Relaxed surfaces of Sr11As6O2 (P-4m2)

Miller indices refer to the conventional cell with roughly a = 4.8 Å, c = 23.8 Å. A slab's termination, or an adsorbate's site, needn't be the most stable one. Unless it was free, the lattice is the bulk crystal's, which may come from another functional.

A (001) slab (6 As, 2 O and 11 Sr atoms), relaxed in r2SCAN:
19
Lattice="4.769 0 0 0 4.769 0 0 0 37.4754" pbc="T T F"
Sr 2.385 0 7.754
As 0 2.385 8.276
O 2.385 0 10.302
Sr 0 0 10.494
Sr 2.385 2.385 10.495
As 0 2.385 12.81
Sr 2.385 0 13.492
Sr 0 2.385 15.881
As 2.385 0 16.614
Sr 0 0 18.738
As 0 2.385 20.862
Sr 2.385 0 21.594
Sr 0 2.385 23.983
As 2.385 0 24.666
Sr 0 0 26.982
Sr 2.385 2.385 26.98
O 0 2.385 27.174
As 2.385 0 29.199
Sr 0 2.385 29.721

A (101) slab (18 As, 6 O and 33 Sr atoms), relaxed in r2SCAN with the first 21 atoms held:
57
Lattice="4.769 0 0 0 25.0584 0 0 0 29.1138" pbc="T T F"
Sr 2.385 3.367 12.05
Sr 0 17.607 12.382
Sr 0 6.219 12.603
O 2.385 6.245 12.608
As 0 20.693 12.98
Sr 2.385 9.021 13.146
As 2.385 12.098 13.743
Sr 0 0.541 13.931
Sr 0 14.301 14.17
As 0 3.556 14.516
As 2.385 16.511 14.598
Sr 2.385 5.764 14.944
Sr 2.385 19.526 15.183
As 0 7.968 15.371
Sr 0 22.336 15.727
Sr 0 11.046 15.968
As 2.385 24.432 16.134
O 0 13.822 16.506
Sr 2.385 13.849 16.511
Sr 2.385 2.459 16.732
Sr 0 16.7 17.064
Sr 0 6.936 7.785
O 2.385 7.559 7.898
Sr 0 18.722 8.206
Sr 2.385 9.823 8.838
As 0 21.556 8.848
Sr 0 14.892 9.214
As 2.385 12.85 9.359
Sr 0 1.429 9.581
As 2.385 17.427 9.762
As 0 4.395 9.923
Sr 2.385 6.472 10.136
As 0 8.774 10.633
Sr 2.385 20.457 10.693
Sr 0 23.226 11.223
Sr 0 11.921 11.316
As 2.385 0.341 11.398
Sr 2.385 14.826 11.727
O 0 14.944 11.741
O 2.385 5.016 17.388
Sr 0 5.243 17.369
As 0 19.827 17.702
Sr 2.385 8.192 17.8
Sr 0 24.692 18.371
As 2.385 11.293 18.505
Sr 0 13.604 18.971
As 2.385 15.679 19.159
Sr 2.385 18.675 19.324
As 0 2.574 19.413
As 0 7.204 19.748
Sr 2.385 5.171 19.896
Sr 0 10.257 20.297
As 2.385 23.458 20.282
Sr 0 21.724 20.489
Sr 2.385 1.292 20.919
O 0 12.523 21.22
Sr 2.385 13.161 21.326

A (112) slab (24 As, 8 O and 44 Sr atoms), relaxed in r2SCAN with the first 29 atoms held:
76
Lattice="6.7444 0 0 0 25.5082 0 0 0 28.4085" pbc="T T F"
As 1.686 4.385 11.983
Sr 0 23.725 12.041
As 1.686 17.557 12.098
Sr 5.058 18.189 12.271
O 5.058 6.58 12.585
Sr 1.686 20.519 12.91
Sr 0 14.942 13.129
Sr 3.372 14.941 13.129
As 5.058 21.22 13.102
As 1.686 8.719 13.172
Sr 5.058 9.307 13.333
Sr 1.686 11.743 14.001
Sr 0 6.109 14.204
Sr 3.372 6.108 14.204
As 5.058 12.331 14.162
As 1.686 25.338 14.231
Sr 5.058 0.531 14.423
O 1.686 14.47 14.748
Sr 1.686 2.862 15.062
As 5.058 3.493 15.235
Sr 3.372 22.833 15.293
As 5.058 16.665 15.35
Sr 1.686 17.297 15.523
O 1.686 5.689 15.837
Sr 5.058 19.627 16.162
As 5.058 7.828 16.424
Sr 0 14.049 16.381
Sr 3.372 14.05 16.382
As 1.686 20.328 16.354
Sr 6.38 7.858 7.88
As 1.904 1.609 8.183
Sr 5.427 2.06 8.357
O 1.642 16.763 8.473
Sr 1.887 4.524 8.727
As 5.262 5.145 8.841
Sr 1.603 18.985 8.893
Sr 2.994 24.486 8.893
O 1.517 7.703 9.226
As 5.013 18.464 9.197
Sr 6.701 15.887 9.611
Sr 3.305 15.928 9.689
Sr 4.919 21.236 10.005
As 5.17 9.639 10.052
As 1.608 22.081 10.058
Sr 1.715 10.135 10.189
Sr 3.492 7.113 10.606
Sr 0.116 6.966 11.029
Sr 5.077 12.593 10.983
As 1.691 13.134 11.056
As 5.062 0.678 11.157
Sr 1.806 1.408 11.327
O 5.056 15.051 11.367
Sr 5.069 3.821 11.821
Sr 1.656 8.34 16.502
Sr 5.05 10.767 17.223
Sr 1.552 25.257 17.298
Sr 3.457 5.225 17.353
As 5.013 24.524 17.366
As 1.704 11.481 17.605
Sr 0.069 5.086 17.74
Sr 4.998 1.971 18.128
O 5.092 13.827 18.266
As 1.799 2.565 18.4
Sr 5.199 16.508 18.537
Sr 6.377 21.998 18.488
As 1.729 15.711 18.694
Sr 1.963 18.884 19.128
O 4.841 4.926 19.302
As 5.222 19.416 19.305
As 1.748 6.967 19.584
Sr 5.098 7.48 19.66
Sr 0.024 13.128 19.7
Sr 3.408 13.178 19.705
Sr 1.753 9.783 20.325
As 5.068 10.636 20.485
Sr 2.969 4.389 20.562
